Relaxed structures: Fm-3m Xe(110) on F-43m InP(110)

1 cell of Xe(110) on 1 of InP(110), with [1-10] along [1-10]; the film is strained by −3.8% and −3.8% in the plane and +4.5% along its normal. The learned potential PET-MAD placed the film on the substrate, for up to three pairs of terminations. DFT then relaxed up to 6 Å on each side of the interface, with the rest of the substrate held and the rest of the film rigid, and the same atoms of each slab alone.

The interface (In11P11Xe9), relaxed in r2SCAN+rVV10:
31
Lattice="4.162 0 0 0 5.886 0 0 0 56" pbc="T T F"
P 2.079 4.235 7.065
In 4.16 5.468 7.726
In 2.084 2.93 9.285
P 0.002 1.466 9.385
P 2.082 4.383 11.419
In 0.002 5.865 11.479
P 0 1.472 13.525
In 2.081 2.943 13.525
In 0 0 15.606
P 2.081 4.415 15.606
P 0 1.472 17.687
In 2.081 2.943 17.687
In 0 0 19.768
P 2.081 4.415 19.768
P 0 1.472 21.849
In 2.081 2.943 21.849
In 4.16 5.867 23.905
P 2.079 4.387 23.958
P 4.157 1.479 25.988
In 2.076 2.95 26.109
In 4.156 5.498 27.674
P 2.075 4.25 28.317
Xe 4.153 1.56 30.559
Xe 2.073 4.505 32.788
Xe 4.153 1.571 35.081
Xe 2.069 4.517 37.348
Xe 4.15 1.574 39.609
Xe 2.069 4.517 41.87
Xe 4.145 1.576 44.2
Xe 2.063 4.519 46.49
Xe 4.135 1.574 48.873

The strained slab of Fm-3m Xe(110) alone (Xe9), relaxed in r2SCAN+rVV10:
9
Lattice="4.162 0 0 0 5.886 0 0 0 32" pbc="T T F"
Xe 4.121 1.585 6.745
Xe 2.044 4.527 9.115
Xe 4.133 1.582 11.398
Xe 2.069 4.522 13.731
Xe 4.15 1.579 15.992
Xe 2.069 4.522 18.253
Xe 4.144 1.581 20.582
Xe 2.063 4.524 22.873
Xe 4.135 1.579 25.256
